Relaxed structures: Pm-3m BaMoO3(100) on P21/c La2SiO5(10-1)

9 cells of BaMoO3(100) on 2 of La2SiO5(10-1), with [01-3] along [111]; the film is strained by +4.3% and −4.7% in the plane and +0.5% along its normal. The learned potential PET-MAD placed the film on the substrate, for up to three pairs of terminations. DFT then relaxed up to 6 Å on each side of the interface, with the rest of the substrate held and the rest of the film rigid, and the same atoms of each slab alone.

The interface (27 Ba, 48 La, 27 Mo, 201 O and 24 Si atoms), relaxed in r2SCAN+rVV10:
327
Lattice="7.5015 9.6815 0 -7.5015 9.6815 0 0 0 43.2" pbc="T T F"
O 0.63 5.784 6.635
O 0.63 15.466 6.635
O -3.568 12.009 6.911
O 3.933 12.009 6.911
O -4.736 9.475 7.062
O 2.765 9.475 7.062
O -1.836 4.455 7.188
O -1.836 14.136 7.188
O -0.925 9.468 7.29
O 6.577 9.468 7.29
La 2.704 4.431 7.476
La 2.704 14.112 7.476
La 0.912 8.067 7.556
La 0.912 17.749 7.556
Si -0.514 5.23 7.676
Si -0.514 14.911 7.676
Si -4.394 10.903 7.77
Si 3.107 10.903 7.77
La -1.313 2.09 7.952
La -2.766 8.185 7.97
La 4.736 8.185 7.97
La -1.313 11.771 7.952
O -4.616 6.65 8.257
O 2.886 6.65 8.257
O -5.667 11.678 8.371
O 1.835 11.678 8.371
O -0.928 6.587 8.528
O -0.928 16.269 8.528
O 0.354 4.16 8.582
O 0.355 13.841 8.582
O -3.24 10.451 8.888
O 4.261 10.451 8.888
O 3.221 4.271 9.758
O 3.221 13.953 9.758
O -0.315 0.875 10.057
O 0.989 8.155 10.056
O -0.315 10.556 10.057
O 0.989 17.836 10.056
O -1.887 2.994 10.224
O -1.887 12.675 10.224
O -2.798 7.979 10.313
O 4.704 7.979 10.313
La 1.105 2.954 10.568
La 1.105 12.635 10.568
La -4.694 6.578 10.7
La 2.807 6.578 10.7
Si -3.17 13.412 10.85
Si 4.332 13.412 10.85
Si -6.937 9.488 10.921
Si 0.565 9.488 10.921
La -0.928 6.623 11.059
La -0.928 16.304 11.059
La -2.6 10.259 11.192
La 4.902 10.259 11.192
O 0.968 5.253 11.467
O 0.968 14.934 11.467
O -5.661 10.227 11.552
O 1.84 10.227 11.552
O -2.757 5.077 11.682
O -2.757 14.759 11.682
O -4.032 12.355 11.751
O 3.47 12.355 11.751
O -0.531 8.917 12.01
O -0.531 18.598 12.01
O 0.531 2.815 12.947
O 0.531 12.496 12.947
O -3.47 9.059 13.207
O 4.032 9.059 13.207
O -4.744 6.654 13.276
O 2.757 6.654 13.276
O -1.856 11.175 13.412
O 5.646 11.175 13.412
O -0.948 6.493 13.494
O -0.948 16.174 13.494
La -4.905 11.18 13.781
La 2.596 11.18 13.781
La 0.935 5.102 13.895
La 0.935 14.784 13.895
Si -0.585 2.261 14.028
Si -0.585 11.942 14.028
Si -4.335 8.004 14.114
Si 3.166 8.004 14.114
La -2.816 5.163 14.248
La -2.816 14.844 14.248
La -1.155 8.767 14.361
La 6.347 8.767 14.361
O 2.802 3.772 14.648
O 2.802 13.454 14.648
O -5.607 8.772 14.73
O 1.895 8.772 14.73
O 0.281 1.207 14.935
O -0.994 3.611 14.866
O 0.281 10.888 14.935
O -0.994 13.292 14.866
O -3.22 7.45 15.195
O 4.281 7.45 15.195
O -4.281 11.03 16.132
O 3.22 11.03 16.132
O -0.281 7.592 16.391
O -0.281 17.274 16.391
O 0.994 5.188 16.46
O 0.994 14.87 16.46
O -1.895 9.708 16.596
O 5.607 9.708 16.596
O -2.802 5.026 16.678
O -2.802 14.708 16.678
La -6.347 9.714 16.966
La 1.155 9.714 16.966
La 2.816 3.636 17.079
La 2.816 13.317 17.079
Si -3.166 10.476 17.212
Si 4.335 10.476 17.212
Si 0.585 6.538 17.299
Si 0.585 16.219 17.299
La -0.935 3.696 17.432
La -0.935 13.378 17.432
La -2.596 7.3 17.545
La 4.905 7.3 17.545
O 0.948 2.306 17.833
O 0.948 11.987 17.833
O -5.646 7.306 17.915
O 1.856 7.306 17.915
O -4.032 9.422 18.12
O 3.47 9.422 18.12
O -2.757 11.826 18.05
O 4.744 11.826 18.05
O -0.531 5.984 18.379
O -0.531 15.665 18.379
O -6.971 9.563 19.316
O 0.531 9.563 19.316
O -3.422 6.116 19.462
O 2.536 13.566 19.614
O 2.749 3.719 19.7
O -0.89 3.514 19.83
O 3.966 6.085 19.76
O -1.836 8.229 19.821
O 5.705 8.214 19.817
O -1.084 13.223 19.793
La 2.517 8.208 20.142
La -4.771 8.27 20.243
La 0.929 2.16 20.26
La 0.858 11.895 20.265
Si -0.606 9.064 20.443
Si 3.243 14.791 20.429
Si -0.512 18.65 20.43
La 4.721 11.814 20.501
La -2.854 11.915 20.539
Si 3.088 5.018 20.665
La -1.065 5.827 20.727
La -1.257 15.493 20.726
O 2.763 10.526 20.932
O -1.106 10.448 21.144
O 1.765 5.768 21.204
O -4.711 10.573 21.173
O -3.127 4.327 21.308
O 6.572 10.311 21.285
O 2.303 15.766 21.307
O 0.443 17.631 21.296
O 0.27 8.079 21.448
O -3.377 14.067 21.809
O 0.114 14.265 22.192
O 3.213 7.899 22.404
O -2.392 6.521 22.549
O -1.638 16.608 22.823
O 0.868 2.468 22.895
O -0.372 4.956 22.859
O -4.157 8.424 22.875
O 0.713 11.691 22.869
O 4.648 11.798 22.857
La 2.833 10.473 23.276
Si 0.639 13.252 23.33
La 1.153 16.405 23.341
Si 4.521 7.612 23.372
La 1.221 6.952 23.56
Si -3.042 7.49 23.623
La -5.023 10.42 23.605
Si 0.291 3.766 23.701
La -3.013 4.359 23.694
La 6.428 10.508 23.799
O 2.086 13.78 23.783
O 4.729 9.077 24.014
O -6.806 8.912 24.297
O -1.805 8.222 24.43
O -3.148 11.479 24.368
O -1.003 3.139 24.526
O 1.522 4.533 24.483
O -4.073 6.479 24.481
O 3.885 6.597 24.485
O 1.36 9.21 24.469
O -0.578 13.246 24.454
La -3.095 13.909 24.623
La -0.777 10.539 24.655
O 3.818 11.163 26.219
O -3.171 4.251 26.349
O -5.285 10.126 26.32
O -0.694 0.983 26.354
O 0.11 6.384 26.376
Mo 2.116 9.963 26.44
O 0.838 11.675 26.354
O 1.324 14.47 26.41
O -1.68 14.937 26.405
O -1.169 17.649 26.398
Mo 0.528 18.67 26.362
Mo -1.885 2.659 26.458
Mo -4.492 5.907 26.497
Mo 4.588 6.95 26.523
O 3.337 8.465 26.54
Mo -3.6 11.207 26.51
O -4.768 12.846 26.48
Mo -0.248 13.385 26.503
O 1.732 17.106 26.47
Mo 1.371 4.734 26.582
O 3.016 5.782 26.639
Mo -1.224 7.937 26.556
O -2.345 9.638 26.589
O -1.916 12.285 26.567
O -2.834 6.914 26.682
O 0.382 9.077 26.687
O -0.263 3.687 26.761
Ba 5.107 9.616 28.347
Ba 2.648 12.773 28.283
Ba 0.973 2.004 28.42
Ba 0.059 16.069 28.416
Ba -1.588 5.269 28.475
O 4.731 6.931 28.515
Ba 1.716 7.437 28.502
O -1.134 7.928 28.544
Ba -4.12 8.528 28.459
O -6.992 9.051 28.458
O 2.231 10.171 28.487
O -3.695 11.191 28.511
O 5.421 12.232 28.472
O -0.251 13.378 28.505
Ba -3.203 13.894 28.539
O 2.954 15.454 28.495
O 1.374 4.764 28.555
Ba -0.718 10.679 28.552
O -0.736 0.979 30.474
Mo -1.991 2.584 30.481
O -0.321 3.655 30.477
O -3.242 4.2 30.483
Mo 1.347 4.732 30.507
O 3.02 5.822 30.509
O 0.089 6.348 30.528
O -2.839 6.896 30.495
Mo 4.686 6.917 30.494
O -5.752 7.43 30.481
Mo -1.164 7.966 30.513
O 3.432 8.518 30.487
Mo -6.995 9.047 30.485
O 0.518 9.051 30.5
O -2.41 9.584 30.499
O -5.332 10.116 30.504
Mo 2.194 10.133 30.491
Mo -3.658 11.196 30.502
O 3.852 11.195 30.512
O 0.956 11.741 30.501
O -1.973 12.281 30.495
O -4.902 12.803 30.509
Mo -0.294 13.364 30.494
O 1.351 14.425 30.507
O -1.56 14.98 30.503
Mo 3 15.487 30.477
O -1.149 17.668 30.497
Ba 0.929 2.055 32.484
O -1.985 2.593 32.486
O 1.349 4.745 32.486
Ba -1.571 5.282 32.484
O -4.485 5.821 32.486
O 4.683 6.896 32.486
Ba 1.763 7.433 32.484
O -1.151 7.972 32.486
Ba -4.072 8.509 32.484
O -6.986 9.048 32.486
Ba 5.097 9.585 32.484
O 2.183 10.123 32.486
Ba -0.738 10.66 32.484
O -3.652 11.199 32.486
Ba 2.596 12.812 32.484
O -0.318 13.351 32.486
Ba -3.238 13.888 32.484
Ba 0.096 16.039 32.484
Mo -1.986 2.592 34.526
O -0.319 3.668 34.538
Mo 1.348 4.744 34.526
Mo -4.486 5.819 34.526
O 3.015 5.819 34.538
O -2.819 6.895 34.538
Mo 4.682 6.895 34.526
Mo -1.152 7.971 34.526
Mo -6.987 9.047 34.526
O 0.515 9.046 34.538
O -5.32 10.122 34.538
Mo 2.182 10.122 34.526
Mo -3.653 11.198 34.526
O 3.849 11.198 34.538
O -1.986 12.274 34.538
Mo -0.319 13.35 34.526
O 1.348 14.425 34.538
O -1.152 17.652 34.538
O -0.735 0.978 34.55
O -3.235 4.206 34.55
O 0.099 6.357 34.55
O -5.736 7.433 34.55
O 3.433 8.508 34.55
O -2.402 9.584 34.55
O 0.932 11.736 34.55
O -4.902 12.811 34.55
O -1.568 14.963 34.55
Ba 0.936 2.054 36.469
O -1.985 2.59 36.542
O 1.349 4.742 36.542
Ba -1.564 5.281 36.469
O -4.486 5.817 36.542
O 4.683 6.893 36.542
Ba 1.77 7.433 36.469
O -1.152 7.969 36.542
Ba -4.065 8.509 36.469
O -6.986 9.045 36.542
Ba 5.104 9.584 36.469
O 2.182 10.12 36.542
Ba -0.731 10.66 36.469
O -3.652 11.196 36.542
Ba 2.603 12.812 36.469
O -0.318 13.347 36.542
Ba -3.231 13.887 36.469
Ba 0.103 16.039 36.469

The strained slab of Pm-3m BaMoO3(100) alone (27 Ba, 27 Mo and 81 O atoms), relaxed in r2SCAN+rVV10:
135
Lattice="7.5015 9.6815 0 -7.5015 9.6815 0 0 0 24" pbc="T T F"
O -0.729 0.977 7.006
O -0.31 3.664 6.995
O -3.229 4.204 7.006
O 3.023 5.816 6.995
O 0.104 6.356 7.006
O -2.811 6.891 6.995
O -5.73 7.432 7.006
O 3.438 8.507 7.006
O 0.523 9.043 6.995
O -2.396 9.583 7.006
O -5.312 10.118 6.995
O 3.857 11.194 6.995
O 0.938 11.734 7.006
O -1.978 12.27 6.995
O -4.896 12.81 7.006
O 1.356 14.421 6.995
O -1.562 14.962 7.006
O -1.144 17.648 6.995
Mo -1.975 2.587 7.078
Mo 1.359 4.738 7.078
Mo -4.475 5.814 7.078
Mo 4.693 6.89 7.078
Mo -1.141 7.965 7.078
Mo -6.976 9.041 7.078
Mo 2.193 10.117 7.078
Mo -3.642 11.192 7.078
Mo -0.308 13.344 7.078
Ba 0.94 2.051 8.949
Ba -1.561 5.278 8.949
Ba 1.774 7.429 8.949
Ba -4.061 8.505 8.949
Ba 5.108 9.581 8.949
Ba -0.727 10.656 8.949
Ba 2.607 12.808 8.949
Ba -3.228 13.884 8.949
Ba 0.107 16.035 8.949
O -1.978 2.589 9.02
O 1.355 4.741 9.02
O -4.479 5.816 9.02
O 4.689 6.892 9.02
O -1.145 7.968 9.02
O -6.98 9.043 9.02
O 2.189 10.119 9.019
O -3.646 11.195 9.02
O -0.311 13.346 9.02
O -0.728 0.975 11.018
Mo -1.978 2.589 11.027
O -0.311 3.664 11.015
O -3.228 4.202 11.018
Mo 1.356 4.74 11.027
Mo -4.478 5.816 11.027
O 3.023 5.816 11.015
O 0.106 6.354 11.018
O -2.811 6.892 11.015
Mo 4.69 6.892 11.027
O -5.729 7.43 11.018
Mo -1.144 7.968 11.027
O 3.44 8.505 11.018
Mo -6.979 9.043 11.027
O 0.523 9.043 11.015
O -2.395 9.581 11.018
O -5.312 10.119 11.015
Mo 2.19 10.119 11.027
Mo -3.645 11.195 11.027
O 3.857 11.194 11.015
O 0.939 11.732 11.018
O -1.978 12.27 11.015
O -4.895 12.808 11.018
Mo -0.311 13.346 11.027
O 1.356 14.422 11.015
O -1.561 14.96 11.018
O -1.144 17.649 11.015
Ba 0.937 2.05 13.004
O -1.976 2.589 13.006
O 1.357 4.741 13.006
Ba -1.563 5.278 13.004
O -4.477 5.816 13.006
O 4.691 6.892 13.006
Ba 1.771 7.429 13.004
O -1.143 7.968 13.006
Ba -4.064 8.505 13.004
O -6.978 9.044 13.006
Ba 5.105 9.581 13.004
O 2.191 10.119 13.006
Ba -0.729 10.656 13.004
O -3.643 11.195 13.006
Ba 2.604 12.808 13.004
O -0.31 13.347 13.006
Ba -3.23 13.883 13.004
Ba 0.104 16.035 13.004
Mo -1.978 2.588 15.046
Mo 1.357 4.74 15.046
Mo -4.478 5.815 15.046
Mo 4.691 6.891 15.046
Mo -1.144 7.967 15.046
Mo -6.979 9.043 15.046
Mo 2.19 10.118 15.046
Mo -3.644 11.194 15.046
Mo -0.311 13.345 15.046
O -0.726 0.974 15.07
O -0.311 3.664 15.057
O -3.227 4.202 15.07
O 3.023 5.815 15.057
O 0.107 6.353 15.07
O -2.811 6.891 15.057
O -5.727 7.429 15.07
O 3.441 8.504 15.07
O 0.523 9.042 15.057
O -2.393 9.58 15.07
O -5.312 10.118 15.057
O 3.857 11.194 15.057
O 0.941 11.732 15.07
O -1.978 12.269 15.057
O -4.894 12.807 15.07
O 1.356 14.421 15.057
O -1.56 14.959 15.07
O -1.144 17.648 15.057
Ba 0.944 2.05 16.989
Ba -1.556 5.277 16.989
Ba 1.778 7.429 16.989
Ba -4.057 8.505 16.989
Ba 5.112 9.58 16.989
Ba -0.723 10.656 16.989
Ba 2.612 12.807 16.989
Ba -3.223 13.883 16.989
Ba 0.111 16.035 16.989
O -1.977 2.586 17.061
O 1.357 4.738 17.061
O -4.477 5.813 17.061
O 4.691 6.889 17.061
O -1.143 7.965 17.061
O -6.978 9.04 17.061
O 2.191 10.116 17.061
O -3.644 11.192 17.061
O -0.31 13.343 17.061

The interface (27 Ba, 48 La, 27 Mo, 201 O and 24 Si atoms), relaxed in r2SCAN+rVV10:
327
Lattice="7.5015 9.6815 0 -7.5015 9.6815 0 0 0 44.8" pbc="T T F"
O 0.63 5.784 7.239
O 0.63 15.466 7.239
O -3.568 12.009 7.515
O 3.933 12.009 7.515
O -4.736 9.475 7.667
O 2.765 9.475 7.667
O -1.836 4.455 7.792
O -1.836 14.136 7.792
O -0.925 9.468 7.894
O 6.577 9.468 7.894
La 2.704 4.431 8.081
La 2.704 14.112 8.081
La 0.912 8.067 8.161
La 0.912 17.749 8.161
Si -0.514 5.23 8.28
Si -0.514 14.911 8.28
Si -4.394 10.903 8.374
Si 3.107 10.903 8.374
La -1.313 2.09 8.556
La -2.766 8.185 8.575
La 4.736 8.185 8.575
La -1.313 11.771 8.556
O -4.616 6.65 8.861
O 2.886 6.65 8.861
O -5.667 11.678 8.976
O 1.835 11.678 8.976
O -0.928 6.587 9.132
O -0.928 16.269 9.132
O 0.354 4.16 9.186
O 0.355 13.841 9.186
O -3.24 10.451 9.492
O 4.261 10.451 9.492
O 3.221 4.271 10.362
O 3.221 13.953 10.362
O -0.315 0.875 10.662
O 0.989 8.155 10.66
O -0.315 10.556 10.662
O 0.989 17.836 10.66
O -1.887 2.994 10.828
O -1.887 12.675 10.828
O -2.798 7.979 10.917
O 4.704 7.979 10.917
La 1.105 2.954 11.172
La 1.105 12.635 11.172
La -4.694 6.578 11.305
La 2.807 6.578 11.305
Si -6.937 9.488 11.525
Si 0.565 9.488 11.525
Si -3.17 13.412 11.454
Si 4.332 13.412 11.454
La -0.928 6.623 11.663
La -0.928 16.304 11.663
La -2.6 10.259 11.796
La 4.902 10.259 11.796
O 0.968 5.253 12.071
O 0.968 14.934 12.071
O -5.661 10.227 12.156
O 1.84 10.227 12.156
O -2.757 5.077 12.286
O -2.757 14.759 12.286
O -4.032 12.355 12.355
O 3.47 12.355 12.355
O -0.531 8.917 12.614
O -0.531 18.598 12.614
O 0.531 2.815 13.551
O 0.531 12.496 13.551
O -3.47 9.059 13.811
O 4.032 9.059 13.811
O -4.744 6.654 13.88
O 2.757 6.654 13.88
O -1.856 11.175 14.016
O 5.646 11.175 14.016
O -0.948 6.493 14.098
O -0.948 16.174 14.098
La -4.905 11.18 14.386
La 2.596 11.18 14.386
La 0.935 5.102 14.499
La 0.935 14.784 14.499
Si -0.585 2.261 14.632
Si -0.585 11.942 14.632
Si -4.335 8.004 14.718
Si 3.166 8.004 14.718
La -2.816 5.163 14.852
La -2.816 14.844 14.852
La -1.155 8.767 14.965
La 6.347 8.767 14.965
O 2.802 3.772 15.252
O -5.607 8.772 15.335
O 1.895 8.772 15.335
O 2.802 13.454 15.252
O 0.281 1.207 15.54
O -0.994 3.611 15.47
O 0.281 10.888 15.54
O -0.994 13.292 15.47
O -3.22 7.45 15.799
O 4.281 7.45 15.799
O -4.281 11.03 16.736
O 3.22 11.03 16.736
O -0.281 7.592 16.995
O -0.281 17.274 16.995
O 0.994 5.188 17.065
O 0.994 14.87 17.065
O -1.895 9.708 17.2
O 5.607 9.708 17.2
O -2.802 5.026 17.282
O -2.802 14.708 17.282
La -6.347 9.714 17.57
La 1.155 9.714 17.57
La 2.816 3.636 17.683
La 2.816 13.317 17.683
Si -3.166 10.476 17.816
Si 4.335 10.476 17.816
Si 0.585 6.538 17.903
Si 0.585 16.219 17.903
La -0.935 3.696 18.036
La -0.935 13.378 18.036
La -2.596 7.3 18.149
La 4.905 7.3 18.149
O 0.948 2.306 18.437
O 0.948 11.987 18.437
O -5.646 7.306 18.519
O 1.856 7.306 18.519
O -4.032 9.422 18.724
O 3.47 9.422 18.724
O -2.757 11.826 18.654
O 4.744 11.826 18.654
O -0.531 5.984 18.983
O -0.531 15.665 18.983
O -6.971 9.563 19.92
O 0.531 9.563 19.92
O -3.414 6.092 20.158
O 3.976 6.097 20.231
O 2.766 3.688 20.28
O 2.824 13.384 20.317
O -1.821 8.227 20.442
O 5.657 8.22 20.372
O -0.916 3.56 20.48
O -0.992 13.2 20.45
La -4.891 8.173 20.711
La 2.572 8.217 20.724
La 0.956 2.138 20.818
La 0.918 11.882 20.895
Si 6.936 8.967 20.988
Si 3.121 5.037 21.148
Si -0.56 9.024 21.05
Si 3.254 14.751 21.122
La -2.8 11.903 21.295
La 4.723 11.973 21.256
La -1.055 5.863 21.377
La -1.227 15.507 21.36
O -4.672 10.437 21.582
O 2.835 10.535 21.606
O 1.816 5.778 21.735
O 1.975 15.523 21.703
O 6.496 10.306 21.848
O 0.358 17.61 21.845
O 0.335 7.972 21.941
O -0.974 10.366 21.898
O -3.127 4.577 22.226
O -3.293 14.176 22.265
O -4.159 7.956 23.034
O 3.232 8.003 23.006
O -0.218 14.321 23.122
O 0.996 2.18 23.304
O -0.253 4.65 23.405
O 0.999 11.924 23.48
O -1.682 16.684 23.486
O -1.693 6.822 23.821
O -3.041 11.634 23.815
O 4.687 11.824 23.77
La -4.776 10.141 23.88
La 2.804 10.367 23.904
La 1.21 16.313 23.892
La 1.332 6.79 24.076
Si 4.45 7.593 24.058
Si 0.596 3.493 24.185
Si -3.112 7.499 24.225
Si 0.424 13.286 24.193
La 6.588 10.324 24.275
La -2.411 4.423 24.673
La -0.946 10.33 24.701
O 1.899 4.226 24.806
O -6.634 8.887 24.754
O 1.032 9.017 24.817
O 4.694 9.035 24.791
La -3.095 13.766 24.777
O -3.948 6.349 25.015
O 3.672 6.48 24.972
O -2.863 8.899 25.044
O 1.522 14.132 25.011
O -0.828 12.728 25.096
O -0.474 2.912 25.281
O -2.02 4.76 27.121
O -3.39 13.396 27.134
O -0.961 10.18 27.156
O 1.448 6.863 27.346
Ba 1.101 4.158 27.432
Ba -1.52 7.452 27.394
Ba 2.646 14.964 27.4
O 0.746 1.42 27.487
O -4.432 8.007 27.537
Ba 1.914 9.513 27.467
Ba -3.871 10.623 27.519
O 2.449 12.183 27.461
O -0.162 15.582 27.495
Ba 0.317 18.186 27.505
Ba 4.431 6.475 27.552
O 4.925 9.11 27.564
Ba 5.29 11.733 27.558
Ba -0.47 12.871 27.605
O -0.184 5.822 29.348
Mo 0.705 1.527 29.436
O -0.568 3.137 29.379
Mo -1.844 4.766 29.398
O 2.753 5.286 29.374
O -3.081 6.371 29.402
Mo 1.475 6.877 29.365
Mo -4.313 7.965 29.448
O 3.164 7.98 29.425
O 0.242 8.496 29.361
O -2.645 9.047 29.385
Mo -0.974 10.125 29.401
O 0.711 11.176 29.421
O -2.228 11.737 29.379
O -5.133 12.284 29.381
Mo 2.377 12.254 29.431
Mo -3.472 13.365 29.404
O 4.017 13.352 29.429
O -1.816 14.445 29.439
Mo 4.859 9.069 29.488
O -5.543 9.601 29.506
O 6.535 10.14 29.511
O 3.618 10.662 29.491
O 1.129 13.896 29.453
Mo -0.159 15.523 29.47
O 1.512 16.587 29.508
O -1.4 17.135 29.506
Ba 1.099 4.223 31.442
O -1.806 4.758 31.441
O 1.499 6.894 31.446
Ba -1.39 7.436 31.446
O -0.981 10.12 31.443
O -3.489 13.354 31.443
O 0.698 1.549 31.469
Ba 4.41 6.356 31.466
O -4.289 7.972 31.478
O 4.839 9.05 31.489
Ba 1.924 9.575 31.457
Ba -3.883 10.674 31.465
Ba 5.281 11.758 31.479
O 2.351 12.276 31.468
Ba -0.561 12.806 31.467
Ba 2.774 14.96 31.46
O -0.153 15.496 31.481
Ba 0.275 18.203 31.481
Mo 0.686 1.522 33.437
O -0.563 3.136 33.45
Mo -1.814 4.749 33.437
O 2.771 5.287 33.45
O -3.064 6.363 33.45
Mo 1.52 6.9 33.437
Mo -4.315 7.976 33.437
O 0.27 8.515 33.45
Mo 4.854 9.052 33.437
O -5.564 9.59 33.45
Mo -0.981 10.127 33.437
O 3.604 10.666 33.45
O -2.23 11.742 33.45
Mo 2.353 12.279 33.437
Mo -3.481 13.355 33.437
O 1.104 13.893 33.45
Mo -0.147 15.506 33.437
O -1.397 17.12 33.45
O -0.147 5.824 33.452
O 3.187 7.976 33.452
O -2.648 9.052 33.452
O 6.521 10.127 33.452
O 0.686 11.203 33.452
O -5.148 12.279 33.452
O 4.02 13.355 33.452
O -1.814 14.43 33.452
O 1.52 16.582 33.452
O 0.688 1.519 35.477
Ba 1.101 4.21 35.537
O -1.813 4.746 35.477
Ba 4.435 6.362 35.537
O 1.521 6.898 35.477
Ba -1.399 7.437 35.537
O -4.313 7.973 35.477
O 4.855 9.049 35.477
Ba 1.935 9.589 35.537
O -0.979 10.125 35.477
Ba -3.9 10.665 35.537
Ba 5.269 11.74 35.537
O 2.355 12.276 35.477
Ba -0.566 12.816 35.537
O -3.48 13.352 35.477
Ba 2.768 14.967 35.537
O -0.146 15.504 35.477
Ba 0.268 18.195 35.537
Mo 0.688 1.521 37.413
Mo -1.812 4.748 37.413
Mo 1.522 6.9 37.413
Mo -4.312 7.975 37.413
Mo 4.856 9.051 37.413
Mo -0.979 10.127 37.413
Mo 2.356 12.278 37.413
Mo -3.479 13.354 37.413
Mo -0.145 15.505 37.413
O -0.564 3.136 37.488
O 2.77 5.287 37.488
O -0.149 5.824 37.51
O -3.064 6.363 37.488
O 3.185 7.976 37.51
O 0.27 8.514 37.488
O -2.649 9.052 37.51
O -5.565 9.59 37.488
O 6.519 10.127 37.51
O 3.604 10.666 37.488
O 0.685 11.203 37.51
O -2.231 11.742 37.488
O -5.15 12.279 37.51
O 4.019 13.354 37.51
O 1.103 13.893 37.488
O -1.816 14.43 37.51
O 1.518 16.582 37.51
O -1.397 17.12 37.488

The strained slab of Pm-3m BaMoO3(100) alone (27 Ba, 27 Mo and 81 O atoms), relaxed in r2SCAN+rVV10:
135
Lattice="7.5015 9.6815 0 -7.5015 9.6815 0 0 0 24" pbc="T T F"
O 0.694 1.517 6.972
Ba 1.117 4.207 7.035
O -1.805 4.744 6.972
Ba 4.452 6.357 7.035
O 1.529 6.896 6.972
Ba -1.383 7.434 7.035
O -4.306 7.971 6.972
O 4.862 9.047 6.972
Ba 1.952 9.584 7.035
O -0.972 10.123 6.972
Ba -3.884 10.661 7.035
Ba 5.289 11.735 7.035
O 2.36 12.274 6.972
Ba -0.547 12.811 7.035
O -3.473 13.35 6.972
Ba 2.785 14.963 7.035
O -0.138 15.502 6.972
Ba 0.285 18.189 7.035
Mo 0.697 1.517 8.971
O -0.553 3.131 8.961
Mo -1.804 4.745 8.971
O 2.781 5.283 8.961
O -0.137 5.82 8.97
O -3.054 6.358 8.961
Mo 1.53 6.896 8.971
Mo -4.304 7.971 8.971
O 3.197 7.971 8.97
O 0.28 8.51 8.961
O -2.637 9.047 8.97
Mo 4.864 9.047 8.971
O -5.554 9.585 8.961
Mo -0.97 10.123 8.971
O 6.531 10.123 8.97
O 3.614 10.661 8.961
O 0.697 11.198 8.97
O -2.22 11.737 8.961
O -5.138 12.274 8.97
Mo 2.364 12.274 8.971
O 4.031 13.35 8.969
Mo -3.471 13.35 8.971
O 1.114 13.888 8.961
O -1.804 14.426 8.97
Mo -0.137 15.501 8.972
O 1.53 16.577 8.97
O -1.387 17.115 8.961
O 0.696 1.518 11.011
Ba 1.113 4.207 11.018
O -1.804 4.745 11.011
Ba 4.446 6.358 11.018
O 1.53 6.896 11.011
Ba -1.388 7.434 11.018
O -4.305 7.972 11.011
O 4.864 9.048 11.011
Ba 1.946 9.586 11.018
O -0.971 10.123 11.011
Ba -3.889 10.662 11.018
Ba 5.28 11.737 11.018
O 2.364 12.275 11.011
Ba -0.554 12.813 11.018
O -3.471 13.351 11.011
Ba 2.78 14.964 11.018
O -0.137 15.502 11.011
Ba 0.279 18.191 11.018
Mo 0.696 1.518 12.986
O -0.554 3.132 12.999
Mo -1.805 4.745 12.986
O 2.78 5.284 12.999
O -0.138 5.821 13.001
O -3.054 6.36 12.999
Mo 1.529 6.897 12.986
Mo -4.305 7.972 12.986
O 3.196 7.973 13.001
O 0.28 8.511 12.999
O -2.638 9.048 13.001
Mo 4.863 9.048 12.986
O -5.555 9.587 12.999
Mo -0.971 10.124 12.986
O 6.53 10.124 13.001
O 3.614 10.662 12.999
O 0.696 11.2 13.001
O -2.221 11.738 12.999
O -5.139 12.275 13.001
Mo 2.363 12.275 12.986
Mo -3.472 13.351 12.986
O 4.03 13.351 13.001
O 1.113 13.89 12.999
O -1.805 14.427 13.001
Mo -0.138 15.502 12.986
O 1.529 16.578 13.001
O -1.387 17.117 12.999
O 0.697 1.516 15.026
O -1.803 4.743 15.026
O 1.531 6.894 15.026
O -4.304 7.97 15.026
O 4.865 9.046 15.026
O -0.97 10.121 15.026
O 2.364 12.273 15.026
O -3.47 13.348 15.026
O -0.136 15.5 15.026
Ba 1.111 4.207 15.086
Ba 4.445 6.358 15.086
Ba -1.389 7.434 15.086
Ba 1.944 9.585 15.086
Ba -3.89 10.661 15.086
Ba 5.279 11.737 15.086
Ba -0.556 12.812 15.086
Ba 2.778 14.964 15.086
Ba 0.278 18.191 15.086
Mo 0.698 1.517 16.962
O -0.554 3.132 17.037
Mo -1.802 4.745 16.962
O 2.78 5.284 17.037
O -3.054 6.359 17.037
Mo 1.532 6.896 16.962
Mo -4.303 7.972 16.962
O 0.279 8.511 17.037
Mo 4.866 9.047 16.962
O -5.555 9.587 17.037
Mo -0.969 10.123 16.962
O 3.614 10.662 17.037
O -2.221 11.738 17.037
Mo 2.365 12.275 16.962
Mo -3.469 13.35 16.962
O 1.113 13.89 17.037
Mo -0.135 15.502 16.962
O -1.387 17.117 17.037
O -0.139 5.821 17.06
O 3.195 7.972 17.06
O -2.639 9.048 17.06
O 6.529 10.124 17.06
O 0.695 11.2 17.06
O -5.14 12.275 17.06
O 4.029 13.351 17.06
O -1.806 14.427 17.06
O 1.528 16.578 17.06
